Relaxed point defects in KHfCuSe3 (Cmcm)

Each is one defect in a periodic cell, named by the atoms that it adds and removes. Nearby atoms may have rearranged, and its site needn't be the most stable one. Unless it was free, the lattice is the bulk crystal's, which may come from another functional.

One Se vacancy (Cu10Hf10K10Se29, charge +2), loosely relaxed in r2SCAN:
59
Lattice="0 0 10.1521 -9.6796 -7.3397 0 9.6796 -7.3397 0" pbc="T T T"
Hf -5.848 -7.373 0.005
Hf 5.85 -7.372 0.003
Hf -1.99 -7.395 0.118
Hf 1.989 -7.394 0.119
Se -1.928 -12.895 0.494
Se 1.929 -12.896 0.494
Se -3.872 -5.568 0.482
Se -0.001 -5.584 0.46
Se 3.873 -5.57 0.482
K -0.001 -11.004 2.423
K -3.853 -10.947 2.377
K 3.853 -10.947 2.375
Se -5.825 -8.298 2.54
Se 5.826 -8.3 2.542
Cu -7.75 -6.821 2.536
Cu -3.885 -6.823 2.507
Cu 0 -6.843 2.462
Cu 3.887 -6.824 2.508
Cu 7.751 -6.822 2.535
K -1.914 -3.642 2.476
K 1.915 -3.644 2.477
Se 0.002 -0.961 2.526
Se -1.948 -8.302 2.642
Se 1.949 -8.3 2.644
Se -4.027 -5.427 4.495
Se 4.028 -5.432 4.499
Se -1.914 -12.866 4.554
Se 1.916 -12.866 4.555
Se 0 -5.752 4.631
Hf -0.002 -14.675 5.042
Hf -2.268 -7.088 5.045
Hf 2.267 -7.085 5.046
Hf -5.946 -7.394 5.104
Hf 5.952 -7.394 5.104
Se -3.84 -9.116 5.543
Se 3.842 -9.11 5.542
Se -1.918 -1.853 5.576
Se 1.916 -1.854 5.575
Se -0.002 -13.739 7.595
Cu -7.76 -7.893 7.594
Cu -3.957 -7.884 7.583
Cu 3.955 -7.879 7.582
Cu 7.757 -7.893 7.595
Se -5.851 -6.401 7.602
Se -2.005 -6.411 7.572
Se 2.004 -6.409 7.57
Se 5.852 -6.4 7.601
K -0.002 -3.759 7.62
K -3.886 -3.711 7.638
K 3.886 -3.711 7.637
K -1.955 -11.05 7.698
K 1.954 -11.048 7.699
Cu 0 -7.401 8.183
Se -3.889 -9.154 9.631
Se 3.89 -9.151 9.628
Se -1.929 -1.834 9.627
Se 1.929 -1.832 9.627
Se -0.001 -9.182 9.683
Hf -0.001 -0.024 10.124

One Cu vacancy (Cu9Hf10K10Se30, charge -1), relaxed in r2SCAN:
59
Lattice="0 0 10.1521 -9.6796 -7.3397 0 9.6796 -7.3397 0" pbc="T T T"
Hf -5.79 -7.35 0.002
Hf 5.801 -7.35 0.002
Hf -9.674 -7.343 0.001
Hf -1.901 -7.311 0.05
Hf 1.914 -7.313 0.052
Se -1.93 -12.881 0.51
Se 1.933 -12.881 0.51
Se 0.002 -5.569 0.532
Se -3.895 -5.53 0.51
Se 3.898 -5.53 0.51
K -3.85 -10.93 2.536
K 0.002 -10.912 2.532
K 3.851 -10.93 2.536
Se -5.827 -8.31 2.538
Se 5.83 -8.311 2.538
Se -1.909 -8.231 2.542
Se 1.912 -8.23 2.542
Cu -7.751 -6.825 2.536
Cu -3.888 -6.835 2.534
Cu 3.89 -6.834 2.533
Cu 7.752 -6.826 2.536
K -1.907 -3.707 2.537
K 1.909 -3.707 2.537
Se 0.001 -0.972 2.537
Se 0.002 -5.574 4.544
Se -1.93 -12.883 4.562
Se 1.933 -12.883 4.562
Se -3.895 -5.533 4.562
Se 3.898 -5.533 4.561
Hf -1.901 -7.307 5.046
Hf 1.912 -7.308 5.05
Hf -5.79 -7.349 5.078
Hf 5.8 -7.349 5.077
Hf 0.005 -0.003 5.074
Se -3.871 -9.138 5.581
Se 0.001 -9.133 5.582
Se 3.871 -9.138 5.58
Se -1.931 -1.804 5.588
Se 1.933 -1.804 5.589
Se 0 -13.714 7.613
K -1.939 -11.016 7.617
K 1.939 -11.014 7.617
Cu -7.753 -7.859 7.614
Cu -3.907 -7.857 7.612
Cu 3.901 -7.859 7.611
Cu 7.751 -7.859 7.614
Cu -0.002 -7.842 7.608
Se -5.823 -6.377 7.614
Se -1.956 -6.394 7.616
Se 1.955 -6.394 7.616
Se 5.821 -6.379 7.614
K -0.001 -3.783 7.616
K -3.873 -3.709 7.615
K 3.873 -3.709 7.615
Se -3.871 -9.137 9.646
Se 0 -9.129 9.643
Se 3.872 -9.138 9.647
Se -1.931 -1.805 9.639
Se 1.933 -1.805 9.639

One Hf vacancy (Cu10Hf9K10Se30, charge -4), loosely relaxed in r2SCAN:
59
Lattice="0 0 10.1521 -9.6796 -7.3397 0 9.6796 -7.3397 0" pbc="T T T"
Hf -5.936 -7.339 0
Se -2.16 -12.792 0.549
Se 0.007 -5.554 0.531
Se -3.779 -5.544 0.507
Se 3.787 -5.547 0.506
Se 2.164 -12.777 0.552
K 0 -11.193 2.332
K -1.875 -3.488 2.41
K 1.886 -3.489 2.41
K -3.932 -10.99 2.532
K 3.935 -10.988 2.536
Se -1.891 -8.354 2.546
Se 1.9 -8.355 2.546
Cu -7.666 -6.799 2.534
Cu -3.773 -6.838 2.519
Cu 3.782 -6.839 2.52
Cu 7.682 -6.81 2.535
Se -5.748 -8.287 2.56
Se 5.757 -8.289 2.555
Cu 0.006 -6.834 2.561
Se 0.009 -0.846 2.6
Se -3.824 -5.539 4.539
Se 3.831 -5.542 4.541
Se -1.987 -12.853 4.573
Se 1.993 -12.849 4.576
Se 0.004 -5.523 4.559
Hf -9.677 -7.339 5.074
Hf -5.842 -7.337 5.076
Hf -1.929 -7.339 5.071
Hf 1.933 -7.339 5.073
Hf 5.847 -7.338 5.072
Se 0.003 -9.157 5.581
Se -3.824 -9.138 5.601
Se 3.83 -9.137 5.602
Se -1.986 -1.825 5.57
Se 1.992 -1.827 5.57
Se 0.004 -13.824 7.543
Cu -7.676 -7.87 7.606
Cu 7.684 -7.866 7.607
Cu -3.775 -7.837 7.617
Cu 0.001 -7.849 7.58
Cu 3.78 -7.837 7.619
Se -5.751 -6.39 7.587
Se 5.755 -6.39 7.589
Se -1.89 -6.324 7.596
Se 1.895 -6.325 7.596
K -3.932 -3.689 7.612
K 3.935 -3.689 7.613
K -1.88 -11.19 7.731
K 1.884 -11.189 7.729
K 0.003 -3.486 7.814
Se -3.778 -9.129 9.633
Se 0.002 -9.125 9.612
Se 3.79 -9.131 9.634
Se -2.161 -1.888 9.593
Se 2.162 -1.891 9.592
Hf -1.963 -7.337 10.147
Hf 1.971 -7.342 10.148
Hf 5.942 -7.338 10.148

One Hf vacancy (Cu10Hf9K10Se30, charge -3, atomic moments summing to 0.8 μB), relaxed in r2SCAN:
59
Lattice="0 0 10.1521 -9.6796 -7.3397 0 9.6796 -7.3397 0" pbc="T T T"
Se -2.162 -12.786 0.543
Se 2.167 -12.778 0.541
Se 0.004 -5.555 0.527
Se 3.8 -5.552 0.508
Se -3.788 -5.547 0.509
K 0.001 -11.184 2.335
K -1.874 -3.502 2.418
K 1.883 -3.505 2.417
K -3.927 -10.989 2.533
K 3.933 -10.987 2.536
Se 1.903 -8.351 2.547
Se -1.894 -8.349 2.546
Cu -7.668 -6.794 2.516
Cu -3.779 -6.842 2.52
Cu 3.789 -6.843 2.522
Cu 7.681 -6.803 2.521
Se -5.758 -8.285 2.556
Se 5.766 -8.287 2.555
Cu 0.006 -6.837 2.555
Se 0.009 -0.827 2.584
Se -3.827 -5.543 4.542
Se 3.834 -5.545 4.544
Se -1.985 -12.861 4.574
Se 1.991 -12.858 4.573
Se 0.004 -5.529 4.557
Hf -9.677 -7.339 5.075
Hf -5.831 -7.338 5.074
Hf -1.923 -7.339 5.071
Hf 1.928 -7.339 5.073
Hf 5.834 -7.338 5.072
Se 0.002 -9.152 5.582
Se -3.828 -9.136 5.598
Se 3.834 -9.134 5.599
Se -1.985 -1.816 5.573
Se 1.991 -1.819 5.57
Se 0.004 -13.843 7.562
Cu -7.676 -7.877 7.621
Cu 7.683 -7.872 7.624
Cu -3.782 -7.834 7.616
Cu 0.001 -7.844 7.584
Cu 3.787 -7.834 7.619
Se -5.76 -6.391 7.586
Se 5.763 -6.391 7.59
Se -1.895 -6.327 7.596
Se 1.899 -6.329 7.597
K -3.929 -3.689 7.613
K 3.932 -3.69 7.614
K -1.878 -11.176 7.725
K 1.882 -11.173 7.724
K 0.003 -3.494 7.811
Se -3.789 -9.126 9.631
Se 0.001 -9.123 9.615
Se 3.8 -9.126 9.633
Se -2.162 -1.892 9.6
Se 2.162 -1.892 9.6
Hf -5.928 -7.338 10.15
Hf -1.958 -7.337 10.147
Hf 1.965 -7.341 10.148
Hf 5.936 -7.339 10.148

One interstitial Se atom (Cu10Hf10K10Se31, charge -2), loosely relaxed in r2SCAN:
61
Lattice="0 0 10.1521 -9.6796 -7.3397 0 9.6796 -7.3397 0" pbc="T T T"
Hf 1.935 -7.488 0.031
Hf 5.799 -7.476 0.042
Se 3.926 -3.059 0.048
Hf -0.041 -14.481 0.162
Hf -1.892 -7.122 0.168
Se 1.992 -12.906 0.521
Se -2.128 -12.827 0.515
Se -3.935 -5.562 0.518
Se 0.194 -5.485 0.51
Se 3.86 -5.899 0.711
K -0.08 -11.034 2.455
K 3.866 -11.033 2.485
Cu 0.114 -6.796 2.511
Cu 7.63 -6.788 2.519
K -1.864 -3.695 2.458
K 1.968 -3.554 2.513
K -3.896 -10.901 2.563
Se 1.866 -8.463 2.614
Se 5.877 -8.455 2.617
Se -5.815 -8.173 2.648
Se -1.891 -8.211 2.595
Cu -7.817 -6.756 2.588
Cu -3.825 -6.759 2.582
Se -0.053 -0.878 2.6
Cu 3.873 -7.141 2.71
Se 3.873 -5.614 4.535
Se -2.02 -12.866 4.564
Se 1.911 -12.773 4.605
Se 0.092 -5.524 4.553
Se -3.85 -5.431 4.598
Hf 1.937 -7.399 5.12
Hf 5.798 -7.4 5.129
Hf -5.808 -7.212 5.131
Hf -0.024 -14.576 5.177
Hf -1.913 -7.228 5.175
Se -3.855 -9.048 5.547
Se 1.921 -1.714 5.547
Se 3.871 -9.215 5.617
Se -0.048 -9.124 5.632
Se -1.892 -1.787 5.636
K 3.862 -3.75 7.205
K -1.992 -11.034 7.541
Cu -7.837 -7.7 7.492
Cu -3.809 -7.66 7.468
Se -0.099 -13.584 7.613
Cu 3.882 -7.929 7.631
Se 1.972 -6.43 7.646
Se -1.842 -6.23 7.603
K 0.06 -3.695 7.551
K 1.908 -11.054 7.673
Cu -0.002 -7.848 7.659
Cu 7.726 -7.849 7.661
Se -5.824 -6.392 7.699
Se 5.766 -6.42 7.652
K -3.859 -3.719 7.67
Se -3.378 -8.938 9.42
Se 1.477 -1.638 9.459
Se 3.872 -9.29 9.616
Se 0.006 -9.173 9.664
Se -1.95 -1.83 9.666
Hf -5.791 -7.818 10.127

One interstitial Se atom (Cu10Hf10K10Se31, charge -1, atomic moments summing to 0.7 μB), relaxed in r2SCAN:
61
Lattice="0 0 10.1521 -9.6796 -7.3397 0 9.6796 -7.3397 0" pbc="T T T"
Hf 1.941 -7.463 0.036
Hf 5.788 -7.458 0.048
Hf -0.064 -14.501 0.176
Hf -1.869 -7.134 0.191
Se 1.982 -12.9 0.523
Se -2.102 -12.826 0.531
Se -3.929 -5.55 0.524
Se 0.167 -5.474 0.53
Se 3.86 -5.807 0.675
K -0.063 -11.019 2.497
K 3.862 -11.015 2.521
K -3.909 -10.91 2.522
Cu 0.09 -6.786 2.534
Cu 7.658 -6.793 2.535
K -1.877 -3.681 2.508
K 1.986 -3.564 2.492
Se 1.865 -8.432 2.605
Se 5.876 -8.433 2.608
Se -5.812 -8.2 2.623
Se -1.896 -8.215 2.606
Cu 3.878 -7.118 2.634
Cu -7.8 -6.765 2.583
Cu -3.836 -6.764 2.579
Se -0.041 -0.888 2.609
Se 3.869 -5.627 4.487
Se -2.008 -12.867 4.576
Se 1.914 -12.802 4.613
Se -3.859 -5.459 4.609
Se 0.072 -5.519 4.574
Hf 1.935 -7.389 5.121
Hf 5.798 -7.391 5.13
Hf -5.81 -7.241 5.104
Hf -0.028 -14.595 5.19
Hf -1.911 -7.245 5.193
Se 3.866 -9.197 5.623
Se -3.852 -9.064 5.552
Se -0.039 -9.126 5.628
Se -1.908 -1.79 5.632
Se 1.912 -1.727 5.556
K 3.855 -3.826 7.044
K -1.962 -11.058 7.52
Cu -3.81 -7.745 7.526
K 0.022 -3.701 7.537
Se -0.062 -13.634 7.643
Cu 3.87 -7.911 7.642
Cu -7.813 -7.786 7.563
Se 1.959 -6.413 7.648
Se -1.87 -6.273 7.638
K 1.917 -11.051 7.671
Cu 0.005 -7.848 7.652
Cu 7.721 -7.848 7.654
Se -5.817 -6.423 7.685
Se 5.769 -6.412 7.652
K -3.869 -3.716 7.666
Se -3.374 -9.011 9.497
Se 1.48 -1.705 9.55
Se 3.867 -9.261 9.634
Se 0.016 -9.153 9.668
Se -1.963 -1.814 9.668
Se -5.728 -10.209 9.962
Hf -5.799 -7.643 10.115

One interstitial K atom (Cu10Hf10K11Se30, charge +1), loosely relaxed in r2SCAN:
61
Lattice="0 0 10.1521 -9.6796 -7.3397 0 9.6796 -7.3397 0" pbc="T T T"
Hf -0.011 -14.561 0.02
Hf -5.801 -7.216 0.021
Se -0.046 -5.7 0.444
Se 3.914 -5.695 0.445
Se -1.99 -12.883 0.497
Se 1.933 -12.78 0.496
Se -3.813 -5.547 0.496
K 1.93 -3.536 1.096
K -3.901 -11.022 2.493
K -0.028 -10.989 2.51
K 3.91 -10.991 2.511
Se -1.97 -8.384 2.499
Se 1.943 -8.387 2.501
Se 5.845 -8.372 2.501
Se -5.864 -8.301 2.502
Cu -3.883 -6.874 2.493
Cu -0.002 -6.938 2.499
Cu 3.884 -6.918 2.509
Cu 7.76 -6.87 2.494
Cu -7.755 -6.785 2.473
K -1.902 -3.696 2.494
Se 0.052 -0.975 2.502
K 1.941 -3.552 3.845
Se -1.996 -12.887 4.5
Se 1.933 -12.801 4.49
Se -3.809 -5.55 4.5
Se -0.043 -5.697 4.552
Se 3.919 -5.695 4.565
Hf 1.934 -7.496 5.039
Hf 5.856 -7.45 5.031
Hf -1.977 -7.45 5.028
Hf -0.015 -14.534 5.113
Hf -5.797 -7.19 5.114
Se -0.032 -9.234 5.54
Se 3.904 -9.229 5.549
Se -3.981 -9.139 5.549
Se -1.826 -1.812 5.537
Se 1.934 -1.506 5.839
Cu -7.746 -7.251 7.534
Se -0.159 -13.503 7.584
K -2.053 -10.97 7.574
K 1.928 -11.017 7.565
Cu 0.002 -7.957 7.58
Cu 3.882 -7.936 7.58
Cu 7.8 -7.886 7.572
Cu -3.937 -7.845 7.569
Se -1.927 -6.474 7.571
Se 1.931 -6.474 7.574
Se 5.819 -6.477 7.573
Se -5.664 -6.147 7.583
K -0.029 -3.774 7.582
K 3.902 -3.775 7.585
K -3.738 -3.638 7.572
Se 1.936 -1.467 9.298
Se -0.033 -9.241 9.61
Se 3.905 -9.236 9.603
Se -3.982 -9.141 9.596
Se -1.827 -1.814 9.61
Hf -1.98 -7.454 10.085
Hf 1.934 -7.493 10.086
Hf 5.855 -7.45 10.088

One interstitial Cu atom (Cu11Hf10K10Se30, charge +1), relaxed in r2SCAN:
61
Lattice="0 0 10.1521 -9.6796 -7.3397 0 9.6796 -7.3397 0" pbc="T T T"
Hf -1.912 -7.324 0.049
Hf 1.902 -7.261 0.015
Hf 5.842 -7.262 0.015
Hf 9.658 -7.324 0.044
Cu -5.808 -10.21 0.407
Se 1.963 -12.917 0.513
Se -1.884 -12.823 0.527
Se -3.902 -5.579 0.511
Se -0.051 -5.489 0.528
Se 3.871 -5.34 0.515
K 0.08 -10.946 2.548
K 3.865 -10.941 2.547
Se -5.808 -8.448 2.469
Se -1.913 -8.331 2.534
Se 1.957 -8.196 2.543
Se 5.786 -8.192 2.546
Cu -7.719 -6.934 2.498
Cu -3.906 -6.931 2.497
Cu 3.875 -6.689 2.503
K -2.012 -3.618 2.549
Se -0.031 -0.988 2.534
Cu -0.039 -6.795 2.551
Cu 7.779 -6.784 2.55
K -3.741 -11.03 2.754
K 1.803 -3.687 2.757
Se 1.962 -12.956 4.516
Se -3.9 -5.615 4.517
Se -1.881 -12.886 4.608
Se -0.053 -5.547 4.605
Se 3.872 -5.518 4.594
Hf -5.81 -7.404 5.085
Hf -1.938 -7.364 5.095
Hf 1.924 -7.312 5.111
Hf 5.816 -7.31 5.112
Hf 0.002 -0.025 5.091
Se -3.858 -9.189 5.561
Se 0.024 -9.14 5.58
Se 3.873 -9.093 5.608
Se -1.963 -1.8 5.58
Se 1.919 -1.849 5.562
K 3.865 -3.741 7.398
Se 0.046 -13.773 7.619
K -1.855 -11.058 7.605
K 1.953 -11.024 7.624
Cu -7.697 -7.918 7.584
Cu -3.926 -7.915 7.581
Cu 0.005 -7.843 7.6
Cu 3.878 -7.777 7.626
Cu 7.736 -7.842 7.598
Se -5.81 -6.418 7.578
Se -1.982 -6.432 7.622
Se 1.911 -6.327 7.628
Se 5.831 -6.327 7.627
K -3.902 -3.687 7.627
K -0.078 -3.729 7.604
Se -3.83 -9.217 9.598
Se 1.889 -1.882 9.599
Se 0.037 -9.089 9.657
Se 3.869 -9.009 9.679
Se -1.972 -1.752 9.651
Hf -5.81 -7.353 10.129

One interstitial Hf atom (Cu10Hf11K10Se30, charge +4), relaxed in r2SCAN:
61
Lattice="0 0 10.1521 -9.6796 -7.3397 0 9.6796 -7.3397 0" pbc="T T T"
Se 1.859 -12.919 0.437
Se -1.984 -12.821 0.436
Se -0.105 -5.505 0.481
Se 3.802 -5.463 0.471
Se -3.999 -5.545 0.553
Hf -7.866 -7.348 2.216
K 3.773 -10.598 2.338
K -3.816 -11.115 2.541
K 0.025 -10.971 2.524
Se -5.666 -8.537 2.511
Se -1.854 -8.432 2.528
Se 1.862 -8.178 2.513
Se 5.777 -8.196 2.483
Cu -0.112 -6.764 2.522
Cu 3.842 -6.764 2.496
Cu -3.37 -6.749 2.498
Cu 7.705 -6.726 2.474
Se -0.348 -1.189 2.518
K 1.837 -3.835 2.566
K -2.132 -3.736 2.602
Cu -5.585 -6.12 2.991
Se 1.983 -13.097 4.247
Se 3.814 -5.494 4.55
Se -1.918 -12.904 4.552
Se -3.922 -5.639 4.625
Se -0.091 -5.545 4.586
Hf 5.643 -7.288 5.04
Hf 9.412 -7.497 5.08
Hf -1.863 -7.416 5.071
Hf 1.891 -7.323 5.079
Hf -5.774 -7.642 5.268
Se 3.827 -9.136 5.542
Se -3.859 -9.285 5.6
Se 0.009 -9.187 5.579
Se -2.077 -1.867 5.563
Se 1.84 -1.875 5.621
Se -0.026 -13.72 7.471
Cu 7.694 -7.869 7.542
K -1.938 -11.056 7.608
K 1.904 -10.972 7.596
Cu -3.947 -7.952 7.595
Cu -0.048 -7.887 7.597
Cu 3.823 -7.809 7.551
Se -2.013 -6.453 7.607
Se -5.848 -6.397 7.551
Se 1.86 -6.371 7.59
Se 5.764 -6.362 7.56
K -0.086 -3.763 7.645
K -3.941 -3.701 7.61
Cu -7.771 -7.898 7.662
K 3.792 -3.778 7.654
Se -3.876 -9.22 9.625
Se -0.013 -9.154 9.633
Se 3.804 -9.095 9.58
Se -2.067 -1.806 9.572
Hf 9.357 -7.311 9.847
Se 1.845 -1.67 9.828
Hf -5.636 -7.412 9.92
Hf -1.862 -7.378 10.131
Hf 1.882 -7.291 10.126
Hf 5.637 -7.265 10.109

Se in place of one K atom (Cu10Hf10K9Se31, charge +1), loosely relaxed in r2SCAN:
60
Lattice="0 0 10.1521 -9.6796 -7.3397 0 9.6796 -7.3397 0" pbc="T T T"
Hf -0.007 -14.659 0.006
Se -1.955 -12.902 0.515
Se 1.949 -12.911 0.51
Se -3.836 -5.589 0.539
Se 3.837 -5.583 0.543
Se -0.008 -5.528 0.481
K -3.77 -11.005 2.532
K 3.772 -11.005 2.533
Se 0.01 -10.011 2.548
Se -5.823 -8.39 2.536
Se -1.815 -8.421 2.541
Se 1.833 -8.397 2.54
Se 5.822 -8.385 2.536
Cu -7.725 -6.845 2.542
Cu 4.17 -6.755 2.539
Cu 7.727 -6.841 2.544
Cu -4.19 -6.74 2.538
Cu -0.002 -6.712 2.53
K -1.93 -3.666 2.537
K 1.918 -3.669 2.537
Se -0.003 -0.963 2.537
Se -3.834 -5.588 4.536
Se 3.837 -5.581 4.533
Se -1.956 -12.895 4.563
Se 1.95 -12.905 4.565
Se -0.008 -5.533 4.587
Hf -0.008 -14.656 5.05
Hf -5.833 -7.372 5.077
Hf 5.834 -7.366 5.077
Hf -1.918 -7.323 5.215
Hf 1.913 -7.314 5.216
Se -3.828 -9.141 5.593
Se 3.829 -9.131 5.595
Se -1.944 -1.81 5.595
Se 1.93 -1.806 5.593
Se -0.006 -9.068 5.702
Se -0.01 -13.737 7.611
K -1.933 -11.097 7.623
K 1.927 -11.099 7.62
Cu -7.726 -7.851 7.621
Cu -3.816 -7.858 7.616
Cu 7.702 -7.854 7.621
Cu 3.809 -7.845 7.616
Cu -0.008 -7.694 7.627
Se -5.776 -6.402 7.611
Se 5.769 -6.389 7.61
Se -1.969 -6.257 7.616
Se 1.956 -6.252 7.618
K -3.916 -3.642 7.613
K -0.01 -3.6 7.613
K 3.899 -3.635 7.614
Se -0.005 -9.073 9.546
Se -3.828 -9.141 9.637
Se 3.828 -9.134 9.634
Se -1.946 -1.819 9.635
Se 1.931 -1.815 9.637
Hf -1.918 -7.324 10.018
Hf 1.915 -7.317 10.018
Hf -5.836 -7.369 10.134
Hf 5.838 -7.363 10.131

Se in place of one K atom (Cu10Hf10K9Se31, charge -1), loosely relaxed in r2SCAN:
60
Lattice="0 0 10.1521 -9.6796 -7.3397 0 9.6796 -7.3397 0" pbc="T T T"
Se -1.943 -12.968 0.5
Se 1.909 -13.006 0.492
Se 3.855 -5.575 0.533
Se -3.94 -5.533 0.486
Se -0.028 -5.463 0.461
K 3.869 -11.059 2.533
K -3.573 -10.952 2.535
Se 0.906 -10.359 2.531
Se 5.826 -8.393 2.53
Se -5.772 -8.349 2.53
Se -1.918 -8.191 2.536
Se 1.816 -8.199 2.535
Cu -7.745 -6.922 2.541
Cu 7.765 -6.889 2.538
Cu -3.881 -6.789 2.542
Cu 4.09 -6.818 2.531
Cu -0.069 -6.666 2.529
K -1.966 -3.699 2.538
K 1.978 -3.666 2.538
Se -0.009 -1.056 2.531
Se 3.858 -5.579 4.534
Se -1.942 -12.971 4.571
Se 1.901 -13.004 4.581
Se -3.942 -5.537 4.591
Se -0.032 -5.469 4.604
Hf -5.838 -7.381 5.044
Hf 5.814 -7.395 5.05
Hf 0.01 -0.07 5.042
Hf -1.957 -7.297 5.062
Hf 1.875 -7.304 5.173
Se -3.857 -9.143 5.587
Se -0.037 -9.058 5.62
Se 3.785 -9.134 5.587
Se -1.982 -1.868 5.587
Se 1.927 -1.875 5.591
Se -0.035 -13.8 7.602
K 1.87 -11.072 7.62
K -1.931 -11.048 7.617
Cu -7.76 -7.918 7.619
Cu -3.887 -7.853 7.615
Cu 7.685 -7.923 7.615
Cu 3.806 -7.847 7.615
Cu -0.032 -7.727 7.61
Se -5.855 -6.416 7.606
Se 5.78 -6.414 7.604
Se -2.013 -6.305 7.607
Se 1.932 -6.273 7.612
K -3.952 -3.697 7.615
K -0.044 -3.675 7.61
K 3.912 -3.678 7.609
Se -3.858 -9.15 9.634
Se -0.033 -9.054 9.602
Se 3.789 -9.135 9.638
Se -1.982 -1.872 9.633
Se 1.931 -1.882 9.634
Hf -5.838 -7.376 10.132
Hf 5.812 -7.382 10.127
Hf 1.874 -7.303 10.056
Hf 0.006 -0.059 10.14
Hf -1.961 -7.292 10.151

Se in place of one K atom (Cu10Hf10K9Se31, charge -3), relaxed in r2SCAN:
60
Lattice="0 0 10.1521 -9.6796 -7.3397 0 9.6796 -7.3397 0" pbc="T T T"
Hf -5.853 -7.354 0.013
Hf 5.854 -7.353 0.012
Hf -1.946 -7.237 0.036
Hf 1.946 -7.237 0.034
Se -1.825 -13.047 0.507
Se 1.829 -13.047 0.508
Se -3.978 -5.481 0.493
Se 3.979 -5.483 0.5
Se 0.002 -5.395 0.469
K -3.314 -10.971 2.532
K 3.335 -10.966 2.53
Se 0.012 -10.799 2.5
Se -5.731 -8.368 2.532
Se 5.724 -8.357 2.533
Se -1.885 -8.121 2.535
Se 1.868 -8.135 2.533
Cu -7.748 -6.988 2.538
Cu 7.749 -6.986 2.537
Cu -3.873 -6.746 2.531
Cu 3.836 -6.744 2.54
Cu -0.001 -6.608 2.523
K -2.054 -3.679 2.542
K 2.054 -3.678 2.541
Se 0.001 -1.154 2.523
Se -1.828 -13.044 4.561
Se 1.833 -13.043 4.56
Se -3.975 -5.497 4.58
Se 3.977 -5.493 4.582
Se 0.002 -5.408 4.59
Hf -5.849 -7.355 5.044
Hf 5.851 -7.354 5.045
Hf 0.003 -0.194 5.045
Hf -1.931 -7.25 5.071
Hf 1.936 -7.249 5.06
Se -3.813 -9.114 5.594
Se 3.815 -9.113 5.593
Se 0.001 -9.033 5.557
Se -1.994 -1.938 5.608
Se 1.996 -1.941 5.608
Se -0.002 -13.853 7.6
K -1.864 -11 7.624
K 1.865 -10.999 7.624
Cu -7.733 -7.964 7.619
Cu 7.723 -7.961 7.621
Cu -3.859 -7.8 7.607
Cu 3.851 -7.798 7.606
Cu -0.007 -7.724 7.577
Se -5.862 -6.411 7.609
Se 5.858 -6.408 7.609
Se -1.973 -6.268 7.608
Se 1.967 -6.27 7.607
K -3.969 -3.698 7.61
K 0 -3.698 7.611
K 3.967 -3.7 7.613
Se -3.813 -9.106 9.627
Se 3.816 -9.105 9.627
Se 0 -8.992 9.648
Se -1.997 -1.945 9.621
Se 2 -1.947 9.62
Hf 0.003 -0.181 10.102

Se in place of one K atom (Cu10Hf10K9Se31, charge -2, atomic moments summing to 0.6 μB), loosely relaxed in r2SCAN:
60
Lattice="0 0 10.1521 -9.6796 -7.3397 0 9.6796 -7.3397 0" pbc="T T T"
Hf -1.938 -7.246 0.04
Hf 1.939 -7.245 0.038
Se -1.868 -13.031 0.496
Se 1.87 -13.031 0.498
Se -3.965 -5.489 0.473
Se 3.968 -5.49 0.475
Se 0.002 -5.405 0.465
K -3.377 -10.956 2.535
K 3.383 -10.954 2.535
Se 0 -10.838 2.516
Se -5.731 -8.362 2.529
Se 5.731 -8.359 2.529
Se -1.915 -8.091 2.535
Se 1.914 -8.095 2.534
Cu -7.739 -6.955 2.54
Cu 7.739 -6.953 2.54
Cu -3.9 -6.726 2.529
Cu 3.891 -6.723 2.534
Cu 0.002 -6.615 2.521
K -2.04 -3.673 2.54
K 2.042 -3.672 2.54
Se 0.001 -1.115 2.523
Se -1.865 -13.031 4.576
Se 1.87 -13.032 4.576
Se -3.961 -5.501 4.593
Se 3.964 -5.499 4.596
Se 0.002 -5.417 4.594
Hf -5.83 -7.375 5.045
Hf 5.833 -7.375 5.045
Hf 0.002 -0.168 5.038
Hf -1.936 -7.251 5.06
Hf 1.94 -7.249 5.053
Se 0 -9.044 5.546
Se -3.809 -9.118 5.588
Se 3.809 -9.116 5.588
Se -1.979 -1.925 5.6
Se 1.98 -1.927 5.6
Se -0.002 -13.85 7.602
K -1.866 -11.03 7.622
K 1.863 -11.027 7.622
Cu -7.734 -7.962 7.619
Cu 7.724 -7.962 7.621
Cu -3.851 -7.808 7.605
Cu -0.009 -7.759 7.593
Cu 3.838 -7.809 7.608
Se -5.851 -6.425 7.607
Se 5.843 -6.426 7.606
Se -1.959 -6.291 7.61
Se 1.948 -6.293 7.609
K -3.957 -3.703 7.613
K 0 -3.705 7.61
K 3.953 -3.705 7.615
Se -3.807 -9.109 9.632
Se 3.807 -9.109 9.634
Se -1.979 -1.927 9.634
Se 1.98 -1.926 9.632
Se 0 -9.025 9.667
Hf -5.827 -7.367 10.15
Hf 5.829 -7.367 10.148
Hf 0.001 -0.15 10.11
